Relaxed structures from a DFT study of B on In's site at the intrinsic stacking fault on (111) in InAs (F-43m)

They can include metastable forms, forms that only their symmetry keeps from distorting, and reference structures, such as a clean host or a free molecule. Many lattices were held, and may come from another functional. Learned potentials proposed many of the starting structures, and made any amorphous part.

A periodic cell with the fault and a point defect at one site (96 As, 1 B and 95 In atoms), relaxed in r2SCAN:
192
Lattice="13.0058 -7.5089 0 0 15.0178 0 0 0 28.3332" pbc="T T T"
In 6.502 -3.753 -0.001
In 10.839 3.757 -0.003
In -0.001 7.509 -0.001
In 8.673 7.511 -0.003
As 10.83 -3.749 2.641
As 0 0.001 2.645
As 4.336 0.002 2.644
As 2.168 3.756 2.644
As 6.513 3.761 2.64
As 2.168 11.254 2.641
As 6.507 -3.755 2.661
As 8.675 -0.001 2.658
As 10.835 3.753 2.659
As 0.001 7.514 2.661
As 4.335 7.515 2.658
As 8.667 7.507 2.659
In 12.998 -4.999 3.522
In 6.502 -1.248 3.541
In 4.346 2.51 3.522
In 2.169 6.256 3.54
In 10.84 6.259 3.541
In 2.169 13.757 3.523
In 8.676 -5.009 3.554
In 10.844 -1.253 3.554
In 8.667 2.5 3.554
In 6.497 6.258 3.553
In -0.001 10.019 3.554
In 4.337 10.019 3.554
As 12.995 -4.999 6.18
As 6.504 -1.252 6.2
As 10.853 -1.258 6.217
As 4.349 2.511 6.179
As 8.659 2.492 6.217
As 13.004 2.519 6.218
As 2.168 6.259 6.2
As 6.488 6.253 6.217
As 10.837 6.256 6.2
As 4.338 10.027 6.217
As 8.684 10.002 6.217
As 2.169 13.753 6.18
In 2.17 1.253 7
In 10.857 -6.269 7.113
In 4.338 -2.482 7.115
In 8.673 -2.504 7.085
In 6.487 1.24 7.115
In 10.84 1.251 7.098
In 0.02 4.997 7.115
In 4.317 4.998 7.115
In 8.667 5.004 7.085
In 2.168 8.763 7.085
In 6.504 8.762 7.098
In 0 12.537 7.113
As 2.169 1.251 9.646
As 8.668 -2.501 9.74
As 8.673 5.006 9.739
As 2.169 8.756 9.74
As 10.881 -6.278 9.779
As 4.331 -2.457 9.78
As 6.462 1.229 9.78
As 10.84 1.25 9.759
As 0.039 4.978 9.781
As 4.296 4.98 9.78
As 6.504 8.761 9.759
As 0.005 12.561 9.779
In 10.84 -3.756 10.612
In 6.494 -3.742 10.638
In 8.659 0.003 10.638
In 6.5 3.752 10.609
In 10.848 3.765 10.636
In 0.007 7.494 10.638
In 4.332 7.496 10.637
In 8.686 7.51 10.636
In 2.168 11.264 10.612
In 0.087 0.05 10.722
In 4.25 0.049 10.724
In 2.168 3.655 10.725
As 6.431 -3.702 13.3
As 10.812 -3.742 13.269
As 8.587 0.033 13.299
As 6.527 3.767 13.267
As 10.91 3.807 13.297
As 0.011 7.417 13.3
As 4.323 7.418 13.299
As 8.753 7.541 13.297
As 2.167 11.232 13.269
As 0.378 0.217 13.421
As 3.953 0.218 13.422
As 2.166 3.311 13.422
B 2.164 1.247 14.143
In 10.837 1.25 14.149
In 6.502 8.758 14.149
In 10.978 -6.23 14.164
In 8.641 -2.488 14.165
In 4.237 -2.398 14.165
In 6.359 1.279 14.163
In 0.043 4.865 14.165
In 4.288 4.865 14.163
In 8.698 5.02 14.162
In 2.166 8.725 14.164
In 0.096 12.62 14.164
As 2.167 1.25 16.352
As 10.843 -6.255 16.818
As 4.329 -2.501 16.818
As 8.674 -2.504 16.825
As 6.497 1.253 16.817
As 10.838 1.251 16.812
As -0.001 4.998 16.819
As 4.335 4.999 16.818
As 8.67 5.005 16.823
As 2.168 8.762 16.825
As 6.503 8.759 16.812
As 0.006 12.517 16.818
In 0.067 0.038 17.57
In 4.267 0.038 17.571
In 2.168 3.675 17.571
In 6.503 -3.754 17.694
In 10.841 -3.758 17.708
In 8.67 0 17.697
In 6.502 3.753 17.704
In 10.84 3.755 17.698
In 0.001 7.507 17.694
In 4.336 7.507 17.697
In 8.672 7.508 17.698
In 2.168 11.266 17.708
As 0.037 0.021 20.255
As 4.297 0.022 20.254
As 13.002 -0.007 20.348
As 2.167 3.711 20.254
As 6.494 11.265 20.348
As 10.838 -3.754 20.361
As 8.665 0.008 20.351
As 6.505 3.756 20.357
As 10.847 3.756 20.351
As 4.339 7.501 20.35
As 8.677 7.516 20.351
As 2.168 11.263 20.361
In 8.666 -4.998 21.24
In 2.168 -1.238 21.215
In 6.467 -1.231 21.182
In 10.831 -1.25 21.24
In 0.011 2.496 21.215
In 4.327 2.498 21.211
In 8.675 2.51 21.24
In 2.167 6.217 21.182
In 6.512 6.258 21.24
In 10.874 6.278 21.187
In 0.004 10.005 21.24
In 4.333 10.005 21.24
As 8.667 -5.002 23.896
As 2.167 -1.247 23.876
As 6.484 -1.242 23.852
As 10.833 -1.249 23.896
As 0.003 2.502 23.876
As 4.332 2.502 23.873
As 8.672 2.506 23.896
As 2.166 6.238 23.852
As 6.506 6.259 23.896
As 10.854 6.267 23.856
As 0 10.008 23.896
As 4.334 10.008 23.896
In 10.841 -6.256 24.77
In 4.332 -2.5 24.771
In 8.652 -2.492 24.763
In 2.169 1.253 24.773
In 6.498 1.252 24.769
In 10.837 1.253 24.786
In 0 5.004 24.77
In 4.333 5.004 24.768
In 8.686 5.016 24.765
In 2.167 8.74 24.763
In 6.503 8.761 24.786
In 0.002 12.517 24.77
As 10.838 -6.256 27.431
As 4.335 -2.504 27.432
As 8.659 -2.496 27.426
As 13.004 -2.501 27.431
As 2.168 1.253 27.431
As 6.503 1.253 27.43
As 10.838 1.253 27.444
As 4.335 5.007 27.429
As 8.679 5.012 27.427
As 2.167 8.748 27.426
As 6.503 8.761 27.445
As 0 12.515 27.431
In 10.829 -3.748 28.313
In 0 0.001 28.319
In 4.336 0 28.319
In 8.669 0.003 28.329
In 2.167 3.756 28.319
In 6.509 3.759 28.312
In 4.336 7.508 28.329
In 2.168 11.254 28.313

A periodic cell with the fault and a point defect at one site (96 As, 1 B and 95 In atoms), relaxed in r2SCAN:
192
Lattice="13.0058 -7.5089 0 0 15.0178 0 0 0 28.3332" pbc="T T T"
In 6.513 -3.76 0.016
In 10.836 -3.753 0.006
In 4.338 0.001 0.005
In 6.492 3.748 0.016
In 2.17 3.755 0.005
In 10.838 3.751 0.005
In 0 7.52 0.016
In 8.668 7.51 0.005
In 2.167 11.26 0.005
As -0.001 -0.001 2.649
As 8.669 0 2.645
As 4.334 7.508 2.645
As 10.837 -3.749 2.666
As 4.339 -0.004 2.666
As 6.473 3.738 2.68
As 2.167 3.759 2.666
As 10.833 3.75 2.665
As -0.001 7.541 2.68
As 8.665 7.506 2.666
As 6.53 11.246 2.68
As 2.172 11.26 2.666
In 2.166 -1.252 3.537
In 6.512 -1.26 3.543
In 10.839 -1.238 3.543
In -0.001 2.501 3.539
In 8.658 2.498 3.543
In 6.492 6.25 3.543
In 2.165 6.269 3.543
In 10.839 6.257 3.538
In 4.346 10.006 3.543
In 8.7 -5.024 3.598
In 4.305 2.485 3.599
In 0 10.046 3.599
As 2.171 -1.254 6.195
As 6.52 -1.261 6.199
As 10.836 -1.231 6.199
As -0.001 2.507 6.196
As 8.653 2.491 6.199
As 6.484 6.248 6.199
As 2.168 6.277 6.199
As 10.833 6.255 6.196
As 4.351 10 6.199
As 8.736 -5.045 6.273
As 4.268 2.464 6.274
As 13.004 2.579 6.273
In 4.344 -2.509 7.06
In 8.687 -2.516 7.094
In 6.482 1.243 7.095
In 10.84 1.273 7.095
In -0.001 5.017 7.06
In 4.318 4.992 7.095
In 8.66 5.001 7.06
In 2.164 8.782 7.094
In 6.523 8.752 7.095
In 10.922 -6.307 7.188
In 2.083 1.202 7.188
In 0 12.613 7.188
As 8.744 -2.552 9.748
As 4.356 -2.516 9.71
As 6.423 1.211 9.748
As 10.844 1.341 9.749
As -0.001 5.03 9.71
As 4.261 4.956 9.748
As 8.648 4.993 9.71
As 6.583 8.721 9.748
As 2.162 8.848 9.748
As 11.216 -6.476 9.879
As 1.789 1.033 9.879
As 0 12.952 9.879
In 10.934 -3.862 10.615
In 6.533 -3.771 10.601
B 0.001 0.001 10.601
In 4.194 -0.03 10.616
In 8.671 0 10.61
In 2.071 3.647 10.616
In 6.473 3.737 10.601
In 10.884 3.893 10.616
In 0.001 7.543 10.601
In 4.336 7.509 10.611
In 8.812 7.479 10.616
In 2.122 11.4 10.615
As 0 0 12.813
As 6.501 -3.753 13.262
As 10.841 -3.756 13.268
As 4.333 -0.002 13.269
As 8.671 0 13.272
As 2.165 3.753 13.269
As 6.506 3.756 13.263
As 10.839 3.758 13.269
As 0 7.506 13.262
As 4.336 7.508 13.272
As 8.674 7.507 13.269
As 2.168 11.266 13.268
In 10.904 -6.295 14.029
In 2.102 1.213 14.029
In 0.001 12.59 14.029
In 4.334 -2.503 14.154
In 8.666 -2.508 14.153
In 10.844 1.25 14.153
In 6.501 1.257 14.154
In 0 5.004 14.154
In 4.34 5.001 14.153
In 8.672 5.007 14.155
In 2.162 8.758 14.153
In 6.505 8.766 14.153
As 10.876 -6.278 16.723
As 2.133 1.232 16.723
As 0.002 12.557 16.723
As 4.341 -2.505 16.813
As 8.679 -2.506 16.815
As 6.498 1.248 16.815
As 10.84 1.26 16.815
As 0.001 5.012 16.813
As 4.33 5.003 16.815
As 8.667 5.004 16.814
As 2.169 8.768 16.815
As 6.511 8.757 16.815
In 6.509 -3.756 17.698
In 10.849 -3.783 17.663
In 0.002 0.001 17.707
In 4.307 0.008 17.663
In 8.673 0.001 17.7
In 2.16 3.726 17.663
In 6.5 3.753 17.699
In 10.861 3.778 17.663
In 0.001 7.515 17.698
In 4.337 7.51 17.7
In 8.702 7.516 17.663
In 2.149 11.286 17.663
As 10.841 -3.766 20.328
As 4.326 0.006 20.328
As 2.168 3.743 20.328
As 10.85 3.762 20.328
As 8.683 7.515 20.328
As 2.159 11.27 20.328
As 6.504 -3.753 20.353
As 0.002 0 20.359
As 8.673 0.001 20.356
As 6.506 3.755 20.354
As 0.002 7.508 20.353
As 4.337 7.509 20.355
In 8.675 -5.007 21.234
In 2.172 -1.253 21.239
In 10.841 -1.263 21.228
In 6.495 -1.246 21.228
In 0.002 2.506 21.24
In 4.335 2.503 21.233
In 8.683 2.51 21.229
In 2.169 6.246 21.229
In 6.515 6.263 21.229
In 10.837 6.257 21.24
In 0.001 10.015 21.234
In 4.328 10.019 21.228
As 8.671 -5.006 23.892
As 2.171 -1.253 23.9
As 6.499 -1.251 23.89
As 10.84 -1.257 23.891
As 0.001 2.505 23.9
As 4.336 2.502 23.891
As 8.675 2.506 23.891
As 2.167 6.252 23.891
As 6.509 6.258 23.891
As 10.837 6.256 23.9
As 0.001 10.011 23.892
As 4.332 10.015 23.89
In 10.837 -6.256 24.786
In 4.338 -2.504 24.795
In 8.669 -2.503 24.779
In 10.84 1.248 24.778
In 2.171 1.252 24.786
In 6.506 1.253 24.778
In 0.001 5.007 24.796
In 4.339 5.006 24.779
In 8.671 5.005 24.796
In 2.168 8.757 24.778
In 6.502 8.762 24.778
In 0.001 12.512 24.785
As 10.835 -6.256 27.445
As 8.67 -2.505 27.439
As 2.17 1.252 27.445
As 6.501 1.252 27.439
As 10.84 1.251 27.439
As 4.335 5.004 27.439
As 2.166 8.76 27.439
As 6.504 8.761 27.439
As 0 12.511 27.445
As 4.341 -2.508 27.458
As 0 5.013 27.459
As 8.663 5.002 27.459
In 0 0 28.324
In 8.671 0 28.321
In 4.336 7.509 28.321

A periodic cell with the fault and a point defect at one site (96 As, 1 B and 95 In atoms), relaxed in r2SCAN:
192
Lattice="13.0058 -7.5089 0 0 15.0178 0 0 0 28.3332" pbc="T T T"
As 10.837 -3.755 2.635
As 6.491 -3.748 2.633
As 0 0 2.64
As 4.336 0 2.635
As 2.169 3.754 2.635
As 6.514 3.76 2.632
As 10.839 3.753 2.635
As 0 7.495 2.632
As 8.67 7.509 2.635
As 2.167 11.262 2.635
As 8.671 0 2.655
As 4.336 7.508 2.655
In 8.662 -5.001 3.516
In 2.17 -1.253 3.525
In 6.5 -1.251 3.539
In 10.839 -1.255 3.539
In 0 2.505 3.525
In 4.344 2.507 3.516
In 8.673 2.505 3.539
In 2.167 6.254 3.539
In 6.507 6.258 3.539
In 10.836 6.256 3.525
In 0 10.002 3.516
In 4.333 10.014 3.539
As 8.662 -5.001 6.177
As 2.171 -1.254 6.184
As 6.503 -1.255 6.201
As 10.841 -1.251 6.201
As 0.001 2.506 6.184
As 4.345 2.507 6.178
As 8.669 2.505 6.201
As 2.165 6.257 6.201
As 6.504 6.254 6.201
As 10.836 6.255 6.184
As 0 10.001 6.177
As 4.338 10.014 6.201
In 10.832 -6.253 7.055
In 4.333 -2.502 7.096
In 8.675 -2.505 7.089
In 6.501 1.249 7.089
In 2.176 1.255 7.055
In 10.839 1.255 7.089
In 0.001 5.002 7.096
In 4.332 5.004 7.089
In 8.674 5.008 7.096
In 2.169 8.764 7.089
In 6.507 8.758 7.089
In 0.001 12.506 7.055
As 10.83 -6.253 9.71
As 2.177 1.256 9.71
As 10.837 1.263 9.75
As 2.17 8.772 9.75
As 0.001 12.505 9.71
As 4.329 -2.499 9.758
As 8.682 -2.508 9.75
As 6.494 1.244 9.751
As 0.001 4.998 9.758
As 4.325 5.001 9.75
As 8.678 5.01 9.758
As 6.513 8.752 9.75
In 0.001 0 10.545
In 6.506 -3.756 10.627
In 8.672 0 10.638
In 6.502 3.754 10.627
In 0.001 7.511 10.627
In 4.336 7.509 10.638
In 10.844 -3.773 10.659
In 4.318 0.005 10.659
In 2.164 3.736 10.659
In 10.853 3.768 10.659
In 8.69 7.514 10.659
In 2.155 11.277 10.659
As 0.001 0.001 13.197
As 6.503 -3.754 13.29
As 10.842 -3.802 13.333
As 4.293 0.022 13.334
As 8.671 0 13.305
As 2.166 3.706 13.333
As 6.504 3.755 13.29
As 10.88 3.781 13.333
As 0.001 7.509 13.29
As 4.336 7.509 13.306
As 8.714 7.531 13.333
As 2.128 11.29 13.333
In 4.332 -2.501 14.168
In 8.678 -2.514 14.185
In 6.49 1.251 14.185
In 10.844 1.263 14.185
In 0.001 5.002 14.167
In 4.329 4.995 14.185
In 8.675 5.008 14.168
In 2.162 8.772 14.185
In 6.516 8.759 14.185
In 10.926 -6.308 14.276
In 2.081 1.201 14.277
In 0.001 12.616 14.276
As 8.737 -2.554 16.846
As 4.352 -2.512 16.829
As 6.426 1.22 16.846
As 10.851 1.335 16.846
As 0.001 5.024 16.828
As 4.27 4.955 16.846
As 8.655 4.997 16.829
As 6.582 8.729 16.846
As 2.157 8.844 16.846
As 11.219 -6.476 16.974
As 1.789 1.033 16.975
As 0 12.954 16.974
In 10.923 -3.867 17.708
In 6.528 -3.768 17.706
B 0.002 0.001 17.706
In 4.197 -0.016 17.708
In 8.672 0 17.696
In 2.085 3.643 17.708
In 6.48 3.741 17.706
In 10.895 3.884 17.708
In 0.001 7.537 17.706
In 4.337 7.509 17.696
In 8.812 7.493 17.708
In 2.112 11.393 17.708
As 0.001 0 19.891
As 8.67 -0.001 20.35
As 6.504 -3.756 20.359
As 10.835 -3.762 20.354
As 4.331 0.005 20.354
As 2.17 3.748 20.355
As 6.502 3.753 20.359
As 10.845 3.755 20.354
As -0.001 7.51 20.359
As 4.335 7.508 20.35
As 8.675 7.514 20.355
As 2.16 11.264 20.354
In 2.103 -1.214 21.105
In 0 2.427 21.105
In 10.904 6.295 21.105
In 8.67 -5.006 21.246
In 6.501 -1.252 21.233
In 10.839 -1.255 21.233
In 4.336 2.503 21.246
In 8.673 2.504 21.232
In 2.166 6.255 21.233
In 6.506 6.257 21.233
In 0 10.011 21.246
In 4.333 10.013 21.233
As 2.13 -1.23 23.791
As 0 2.459 23.791
As 10.876 6.279 23.791
As 8.67 -5.006 23.9
As 10.835 -1.26 23.888
As 6.497 -1.245 23.888
As 4.336 2.503 23.899
As 8.679 2.504 23.888
As 2.171 6.249 23.888
As 6.509 6.264 23.888
As 0 10.011 23.9
As 4.327 10.013 23.888
In 4.299 -2.482 24.723
In 0 4.964 24.723
In 8.707 5.026 24.722
In 10.85 -6.264 24.752
In 8.663 -2.502 24.779
In 2.156 1.245 24.751
In 10.841 1.244 24.779
In 6.508 1.257 24.779
In 4.343 5.007 24.779
In 2.165 8.753 24.779
In 6.498 8.766 24.779
In 0 12.528 24.752
As 10.841 -6.26 27.414
As 4.318 -2.494 27.392
As 8.666 -2.501 27.435
As 2.163 1.249 27.413
As 10.838 1.246 27.435
As 6.506 1.254 27.435
As 0 4.986 27.392
As 4.34 5.008 27.435
As 8.687 5.015 27.391
As 2.167 8.755 27.435
As 6.498 8.763 27.435
As 0 12.52 27.414
In 10.839 -3.757 28.308
In 6.486 -3.745 28.303
In 0 0.001 28.314
In 4.332 0.001 28.307
In 8.671 0 28.328
In 2.167 3.751 28.307
In 6.521 3.764 28.303
In 10.84 3.757 28.307
In 0 7.488 28.303
In 4.335 7.509 28.329
In 8.673 7.509 28.307
In 2.165 11.266 28.307

A periodic cell with the fault and a point defect at one site (96 As, 1 B and 95 In atoms), relaxed in r2SCAN:
192
Lattice="13.0058 -7.5089 0 0 15.0178 0 0 0 28.3332" pbc="T T T"
As 0.036 0.025 2.537
As 4.298 0.024 2.537
As 2.169 3.716 2.538
As 10.838 -3.752 2.64
As 6.494 -3.75 2.634
As 8.665 0.008 2.632
As 13.003 -0.006 2.633
As 6.504 3.757 2.639
As 10.847 3.759 2.633
As 4.338 7.504 2.633
As 8.676 7.518 2.632
As 2.168 11.267 2.641
In 8.666 -4.996 3.522
In 2.167 -1.234 3.497
In 6.468 -1.228 3.47
In 10.83 -1.249 3.523
In 0.012 2.501 3.497
In 4.326 2.5 3.496
In 8.676 2.512 3.522
In 2.168 6.221 3.471
In 6.511 6.26 3.522
In 10.875 6.282 3.468
In 0.005 10.008 3.523
In 4.331 10.008 3.524
As 6.488 -1.241 6.14
As 2.17 6.239 6.14
As 10.856 6.267 6.138
As 8.669 -5.005 6.179
As 10.835 -1.251 6.18
As 2.169 -1.248 6.159
As 0.005 2.502 6.159
As 4.331 2.5 6.158
As 8.676 2.504 6.179
As 6.507 6.259 6.178
As 0.001 10.009 6.18
As 4.335 10.008 6.18
In 8.654 -2.496 7.047
In 8.688 5.015 7.045
In 2.167 8.742 7.048
In 10.845 -6.258 7.054
In 4.336 -2.501 7.055
In 2.167 1.251 7.06
In 6.5 1.255 7.054
In 10.84 1.251 7.073
In 0.003 5.005 7.055
In 4.337 5.001 7.054
In 6.504 8.761 7.071
In 0.004 12.52 7.055
As 4.338 -2.506 9.714
As 8.667 -2.502 9.709
As 2.17 1.248 9.719
As 6.504 1.248 9.714
As 10.841 1.248 9.731
As 0.003 5.002 9.715
As 4.336 5.002 9.714
As 8.68 5.006 9.707
As 2.17 8.751 9.71
As 6.505 8.756 9.73
As 10.84 8.757 9.713
As 0.002 12.512 9.715
In 6.506 -3.754 10.616
In 10.837 -3.755 10.603
In 4.338 -0.004 10.614
In 8.67 -0.004 10.617
In 2.17 3.752 10.614
In 6.51 3.754 10.601
In 10.84 3.755 10.618
In 0.006 7.504 10.617
In 4.334 7.504 10.618
In 8.676 7.503 10.617
In 2.17 11.257 10.604
In 0.002 15.015 10.611
As 6.51 -3.756 13.283
As 10.841 -3.761 13.271
As 4.34 -0.008 13.28
As 8.67 -0.011 13.285
As 6.502 3.749 13.269
As 2.168 3.751 13.28
As 10.834 3.754 13.286
As 0.007 7.505 13.285
As 4.33 7.505 13.285
As 8.674 7.496 13.285
As 2.17 11.258 13.272
As 0.001 15.011 13.278
In 8.681 -2.514 14.188
In 13.004 -2.51 14.175
In 2.17 1.245 14.164
In 6.504 1.25 14.174
In 10.839 1.246 14.166
In 4.338 4.999 14.174
In 8.66 4.994 14.191
In 2.168 8.765 14.19
In 6.504 8.755 14.165
In 10.84 8.756 14.172
In 0.004 12.507 14.172
In 4.336 12.506 14.175
As 4.342 -2.508 16.842
As 2.169 1.248 16.829
As 6.507 1.246 16.842
As 10.839 1.25 16.83
As 0.002 5.009 16.842
As 4.334 5.006 16.842
As 13.003 5.001 16.84
As 6.505 8.756 16.829
As 10.835 8.756 16.84
As 8.701 -2.521 16.858
As 8.641 4.986 16.861
As 2.171 8.791 16.861
In 6.518 -3.761 17.721
In 0.001 -0.002 17.712
In 4.336 -0.003 17.717
In 8.679 -0.009 17.722
In 2.168 3.75 17.717
In 10.829 3.751 17.722
In 0.005 7.519 17.722
In 4.335 7.515 17.723
In 8.666 7.498 17.723
In 10.872 -3.775 17.774
In 6.471 3.733 17.776
In 2.17 11.298 17.775
As 6.517 -3.763 20.377
As 10.904 -3.792 20.448
As 4.339 -0.003 20.374
As 8.683 -0.008 20.378
As 13.004 0.018 20.378
As 6.434 3.716 20.449
As 10.822 3.747 20.378
As 2.167 3.759 20.374
As 4.333 7.526 20.378
As 8.655 7.5 20.378
As 13.001 7.507 20.37
As 2.167 11.341 20.449
In 6.509 -1.257 21.248
In 2.166 6.266 21.248
In 10.831 6.254 21.247
In 8.69 -5.012 21.267
In 10.852 -1.265 21.269
In 8.65 2.497 21.268
In 6.487 6.244 21.268
In 0.002 10.032 21.267
In 4.331 10.032 21.268
In 2.166 -1.152 21.363
In 0.084 2.453 21.363
In 4.249 2.453 21.365
As 8.746 -5.039 23.922
As 6.516 -1.258 23.901
As 10.904 -1.296 23.922
As 8.593 2.471 23.922
As 6.433 6.212 23.922
As 2.165 6.277 23.9
As 10.823 6.252 23.9
As 0.006 10.1 23.922
As 4.326 10.098 23.922
As 2.167 -0.813 24.057
As 0.374 2.289 24.057
As 3.959 2.287 24.057
In 10.977 -6.271 24.788
In 8.695 -2.516 24.776
In 4.278 -2.372 24.787
In 6.364 1.237 24.787
B 2.167 1.256 24.785
In 10.838 1.255 24.776
In 0.082 4.897 24.787
In 4.25 4.896 24.786
In 8.644 4.994 24.774
In 2.165 8.794 24.776
In 6.503 8.763 24.776
In 0.055 12.648 24.788
As 2.166 1.256 26.97
As 10.841 -6.249 27.433
As 4.329 -2.496 27.433
As 8.67 -2.499 27.432
As 13.004 -2.503 27.433
As 6.498 1.261 27.433
As 10.837 1.256 27.429
As 4.336 5.006 27.432
As 8.67 5.01 27.43
As 2.166 8.766 27.432
As 6.502 8.766 27.429
As 0.005 12.52 27.433
In 0.065 0.042 28.185
In 4.269 0.043 28.185
In 2.168 3.684 28.186
In 6.501 -3.747 28.312
In 10.837 -3.749 28.319
In 8.668 0.003 28.311
In 6.504 3.761 28.318
In 10.838 3.761 28.311
In 0 7.514 28.311
In 4.333 7.513 28.311
In 8.671 7.513 28.311
In 2.168 11.267 28.32

A periodic cell with the fault and a point defect at one site (96 As, 1 B and 95 In atoms), relaxed in r2SCAN:
192
Lattice="13.0058 -7.5089 0 0 15.0178 0 0 0 28.3332" pbc="T T T"
As 0 0 2.175
As 6.504 -3.755 2.638
As 10.835 -3.759 2.639
As 4.333 0.005 2.639
As 8.67 0 2.635
As 2.169 3.75 2.639
As 6.501 3.754 2.637
As 10.843 3.755 2.639
As -0.001 7.511 2.638
As 4.334 7.509 2.636
As 8.673 7.513 2.639
As 2.162 11.264 2.639
In 2.103 -1.214 3.389
In -0.001 2.428 3.389
In 10.903 6.295 3.388
In 8.67 -5.006 3.527
In 6.501 -1.253 3.517
In 10.84 -1.252 3.517
In 4.336 2.504 3.527
In 8.67 2.505 3.517
In 2.165 6.257 3.517
In 6.504 6.256 3.517
In 0 10.012 3.528
In 4.335 10.014 3.517
As 2.13 -1.23 6.075
As -0.001 2.46 6.075
As 10.875 6.28 6.075
As 8.671 -5.006 6.181
As 10.835 -1.259 6.172
As 6.497 -1.245 6.173
As 4.334 2.503 6.181
As 8.679 2.505 6.172
As 2.169 6.249 6.173
As 6.508 6.264 6.173
As 0 10.014 6.182
As 4.326 10.013 6.173
In 10.85 -6.264 7.037
In 4.299 -2.482 7.008
In 2.155 1.245 7.036
In -0.001 4.964 7.009
In 8.707 5.027 7.008
In -0.001 12.531 7.037
In 8.662 -2.504 7.062
In 10.843 1.245 7.062
In 6.507 1.26 7.062
In 4.343 5.006 7.062
In 2.162 8.754 7.062
In 6.499 8.768 7.062
As 10.842 -6.259 9.698
As 4.32 -2.493 9.678
As 8.669 -2.502 9.718
As 2.164 1.25 9.697
As 6.504 1.253 9.718
As 10.838 1.251 9.718
As -0.001 4.989 9.678
As 4.336 5.007 9.718
As 8.686 5.015 9.678
As 2.167 8.76 9.718
As 6.502 8.762 9.718
As 0 12.521 9.698
In 10.841 -3.758 10.6
In 6.488 -3.746 10.59
In 0.001 0.001 10.604
In 4.33 0 10.599
In 8.671 0.001 10.612
In 2.164 3.751 10.6
In 6.517 3.764 10.59
In 10.841 3.761 10.6
In 0 7.493 10.59
In 4.335 7.51 10.612
In 8.677 7.509 10.6
In 2.166 11.269 10.6
As 6.497 -3.751 13.26
As 10.841 -3.755 13.268
As 0.001 0 13.27
As 4.334 -0.002 13.267
As 8.67 0 13.276
As 2.164 3.755 13.268
As 6.508 3.758 13.26
As 10.836 3.758 13.268
As 0 7.503 13.26
As 4.335 7.509 13.276
As 8.672 7.507 13.268
As 2.17 11.266 13.268
In 10.838 -6.258 14.162
In 4.336 -2.503 14.173
In 8.668 -2.507 14.157
In 2.169 1.252 14.162
In 6.5 1.256 14.157
In 10.842 1.252 14.158
In -0.001 5.007 14.174
In 4.337 5.002 14.158
In 8.669 5.006 14.174
In 2.162 8.76 14.158
In 6.505 8.764 14.158
In 0 12.514 14.162
As 10.838 -6.257 16.828
As 4.344 -2.507 16.843
As 8.672 -2.504 16.825
As 2.17 1.253 16.828
As 6.502 1.253 16.825
As 10.84 1.254 16.825
As 0 5.015 16.843
As 4.335 5.005 16.825
As 8.663 5.002 16.843
As 2.167 8.763 16.825
As 6.506 8.762 16.825
As 0.001 12.513 16.829
In 6.517 -3.76 17.733
In 10.838 -3.754 17.72
In 0.002 0 17.709
In 4.338 0.001 17.72
In 8.671 0.001 17.709
In 6.491 3.748 17.733
In 2.17 3.755 17.72
In 10.839 3.754 17.72
In 0.001 7.524 17.734
In 4.336 7.51 17.709
In 8.671 7.511 17.72
In 2.169 11.263 17.72
As 6.532 -3.77 20.397
As 10.84 -3.749 20.38
As 0 0 20.367
As 4.339 -0.002 20.38
As 8.671 0.001 20.366
As 6.474 3.739 20.397
As 2.167 3.76 20.38
As 10.834 3.753 20.38
As 0 7.542 20.397
As 4.335 7.51 20.366
As 8.667 7.506 20.38
As 2.172 11.262 20.38
In 8.703 -5.023 21.312
In 2.168 -1.25 21.254
In 6.511 -1.259 21.26
In 10.842 -1.24 21.26
In 0.001 2.503 21.254
In 4.305 2.486 21.312
In 8.66 2.502 21.26
In 2.164 6.269 21.26
In 6.495 6.251 21.26
In 10.839 6.258 21.254
In 0.001 10.049 21.313
In 4.347 10.011 21.261
As 2.173 -1.253 23.913
As 6.519 -1.261 23.916
As 10.838 -1.231 23.917
As 0 2.51 23.913
As 8.653 2.495 23.917
As 6.486 6.248 23.917
As 2.167 6.277 23.916
As 10.833 6.255 23.913
As 4.352 10.004 23.917
As 8.74 -5.045 23.987
As 4.266 2.464 23.987
As 0 10.093 23.988
In 4.344 -2.507 24.786
In 8.688 -2.517 24.806
In 6.481 1.245 24.807
In 10.843 1.276 24.806
In 0 5.017 24.786
In 4.318 4.992 24.807
In 8.662 5.002 24.787
In 2.164 8.784 24.806
In 6.525 8.754 24.807
In 10.926 -6.307 24.905
In 2.081 1.202 24.905
In 0 12.617 24.906
As 4.35 -2.512 27.439
As 13.004 -2.485 27.439
As 8.654 4.997 27.439
As 8.739 -2.551 27.46
As 6.425 1.216 27.461
As 10.846 1.337 27.461
As 4.265 4.958 27.461
As 6.58 8.725 27.461
As 2.16 8.845 27.461
As 11.216 -6.475 27.598
As 1.79 1.035 27.599
As -0.001 12.952 27.599
In 10.921 -3.866 28.326
In 6.53 -3.769 28.315
B 0 0.001 28.325
In 4.195 -0.017 28.327
In 8.671 0.001 28.315
In 2.082 3.643 28.327
In 6.475 3.739 28.315
In 10.893 3.885 28.327
In 0 7.541 28.315
In 4.336 7.509 28.316
In 8.81 7.492 28.327
In 2.112 11.393 28.327
